Relaxed structures: Pnma CaSnO3(001) on Fm-3m Ba2MgWO6(110)

1 cell of CaSnO3(001) on 1 of Ba2MgWO6(110), with [100] along [1-10]; the film is strained by +2.4% and +0.5% in the plane and −1.1% along its normal. The learned potential PET-MAD placed the film on the substrate, for up to three pairs of terminations. DFT then relaxed up to 6 Å on each side of the interface, with the rest of the substrate held and the rest of the film rigid, and the same atoms of each slab alone.

The interface (14 Ba, 14 Ca, 7 Mg, 84 O, 14 Sn and 7 W atoms), relaxed in r2SCAN+rVV10:
140
Lattice="5.7104 0 0 0 8.0757 0 0 0 53.76" pbc="T T F"
O 1.409 4.038 7.43
O 4.299 4.038 7.43
W 5.709 4.04 8.533
O 5.707 2.029 8.68
Ba 2.855 2.199 8.715
Ba 2.856 5.879 8.717
O 5.709 6.047 8.677
Mg 5.709 0.002 9.006
O 1.367 4.038 10.087
O 4.342 4.039 10.085
O 1.541 8.074 10.156
O 4.168 8.073 10.155
Ba 0.001 2.101 11.527
Mg 2.855 4.038 11.543
Ba 0 5.977 11.529
W 2.856 0.001 11.587
O 2.855 1.92 11.567
O 2.853 6.156 11.57
O 1.49 0 12.924
O 4.22 0 12.924
O 1.365 4.038 13.05
O 4.346 4.038 13.05
Mg 0 0 14.415
Ba 2.855 2.019 14.415
O 0 2.108 14.415
W 0 4.038 14.415
O 0 5.968 14.415
Ba 2.855 6.057 14.415
O 1.365 4.038 15.78
O 4.346 4.038 15.78
O 1.49 0 15.905
O 4.22 0 15.905
W 2.855 0 17.27
O 2.855 1.93 17.27
Ba 0 2.019 17.27
Mg 2.855 4.038 17.27
Ba 0 6.057 17.27
O 2.855 6.146 17.27
O 1.49 0 18.635
O 4.22 0 18.635
O 1.365 4.038 18.76
O 4.346 4.038 18.76
Mg 0 0 20.125
Ba 2.855 2.019 20.125
O 0 2.108 20.125
W 0 4.038 20.125
O 0 5.968 20.125
Ba 2.855 6.057 20.125
O 1.365 4.038 21.49
O 4.346 4.038 21.49
O 1.485 0 21.658
O 4.231 0 21.666
W 2.852 0 22.998
O 2.857 1.919 22.965
Ba 0.002 2.045 23.014
Mg 2.856 4.038 22.968
Ba 0.001 6.03 23.013
O 2.857 6.157 22.966
O 1.508 0 24.422
O 4.179 0 24.44
O 4.383 4.038 24.382
O 1.371 4.037 24.455
Ba 2.83 2.118 25.745
Ba 2.83 5.958 25.745
Mg 5.691 0 25.856
O 0.023 2.079 25.866
W 5.679 4.038 25.89
O 0.022 5.997 25.863
O 4.226 4.038 26.971
O 1.29 4.042 27.214
O 0.173 8.073 28.146
O 3.499 1.79 28.192
O 3.503 6.282 28.192
Ca 2.777 4.037 28.868
Sn 5.251 1.945 29.054
Sn 5.254 6.117 29.055
Ca 2.511 8.073 29.194
O 5.208 4.03 29.52
O 1.223 6.394 30.149
O 1.218 1.666 30.155
O 4.191 1.546 30.803
O 4.196 6.511 30.807
O 2.68 4.031 31.255
Sn 2.454 2.03 31.799
Sn 2.454 6.033 31.798
Ca 5.6 8.07 31.783
Ca 5.032 4.033 31.854
O 2.205 8.069 32.3
O 0.753 2.455 32.889
O 0.753 5.608 32.889
O 3.587 2.448 33.465
O 3.587 5.615 33.465
O 5.084 8.069 33.987
Ca 2.128 4.031 34.445
Sn 5.297 2.012 34.532
Sn 5.297 6.051 34.533
Ca 2.756 8.069 34.619
O 5.511 4.031 35.077
O 1.297 1.576 35.599
O 1.296 6.488 35.599
O 4.152 1.575 36.189
O 4.151 6.488 36.19
O 2.655 4.032 36.712
Ca 5.612 8.069 37.17
Sn 2.442 2.013 37.257
Ca 4.983 4.031 37.344
Sn 2.442 6.05 37.257
O 2.229 8.069 37.801
O 0.732 2.449 38.325
O 0.731 5.615 38.323
O 3.587 2.448 38.914
O 3.587 5.615 38.914
O 5.084 8.069 39.437
Ca 2.128 4.031 39.894
Sn 5.297 2.012 39.981
Sn 5.297 6.051 39.982
Ca 2.756 8.069 40.069
O 5.511 4.031 40.526
O 1.297 1.576 41.049
O 1.296 6.488 41.049
O 4.114 1.566 41.634
O 4.114 6.497 41.635
O 2.651 4.031 42.188
Ca 5.586 8.069 42.601
Sn 2.426 2.012 42.732
Sn 2.426 6.049 42.733
Ca 4.947 4.031 42.75
O 2.171 8.068 43.287
O 0.591 2.344 43.561
O 0.591 5.717 43.562
O 3.527 2.418 44.468
O 3.53 5.642 44.465
O 4.863 8.068 45.144
Sn 5.376 2.039 45.323
Sn 5.377 6.021 45.323
Ca 2.466 8.072 45.568
Ca 2.161 4.032 45.741
O 5.351 4.029 45.869
O 1.344 1.829 46.316
O 1.346 6.23 46.314

The strained slab of Pnma CaSnO3(001) alone (14 Ca, 42 O and 14 Sn atoms), relaxed in r2SCAN+rVV10:
70
Lattice="5.7104 0 0 0 8.0757 0 0 0 32" pbc="T T F"
O 3.454 2.102 6.95
O 3.454 5.959 6.949
O 5.59 8.069 7.256
Ca 2.338 8.069 7.452
Ca 2.363 4.031 7.686
Sn 5.156 1.941 7.894
Sn 5.156 6.121 7.894
O 5.642 4.031 8.026
O 1.288 1.66 8.831
O 1.289 6.4 8.83
O 4.276 1.653 9.674
O 4.276 6.409 9.673
O 2.714 4.031 9.959
Sn 2.453 2.011 10.523
Sn 2.453 6.05 10.523
Ca 5.645 8.069 10.517
Ca 5.021 4.031 10.622
O 2.218 8.069 11.063
O 0.764 2.462 11.623
O 0.764 5.6 11.623
O 3.581 2.448 12.204
O 3.582 5.614 12.204
O 5.079 8.069 12.726
Ca 2.122 4.031 13.183
Sn 5.292 2.011 13.271
Sn 5.292 6.05 13.271
Ca 2.751 8.069 13.358
O 5.505 4.031 13.816
O 1.292 1.575 14.338
O 1.291 6.487 14.338
O 4.147 1.574 14.928
O 4.146 6.488 14.928
O 2.65 4.031 15.451
Ca 5.606 8.068 15.908
Sn 2.436 2.012 15.995
Sn 2.437 6.05 15.995
Ca 4.978 4.031 16.083
O 2.224 8.069 16.54
O 0.727 2.448 17.063
O 0.725 5.615 17.062
O 3.581 2.448 17.653
O 3.582 5.614 17.653
O 5.079 8.069 18.175
Ca 2.122 4.031 18.633
Sn 5.292 2.011 18.72
Sn 5.292 6.05 18.721
Ca 2.751 8.069 18.807
O 5.505 4.031 19.265
O 1.292 1.575 19.787
O 1.291 6.487 19.788
O 4.109 1.565 20.373
O 4.108 6.497 20.373
O 2.646 4.03 20.926
Ca 5.58 8.068 21.339
Sn 2.42 2.012 21.47
Ca 4.942 4.031 21.489
Sn 2.42 6.048 21.471
O 2.165 8.068 22.025
O 0.585 2.344 22.3
O 0.586 5.716 22.3
O 3.522 2.418 23.206
O 3.524 5.641 23.204
O 4.858 8.068 23.882
Sn 5.37 2.039 24.062
Sn 5.371 6.02 24.062
Ca 2.461 8.071 24.307
Ca 2.156 4.032 24.48
O 5.345 4.028 24.607
O 1.338 1.829 25.054
O 1.341 6.23 25.052
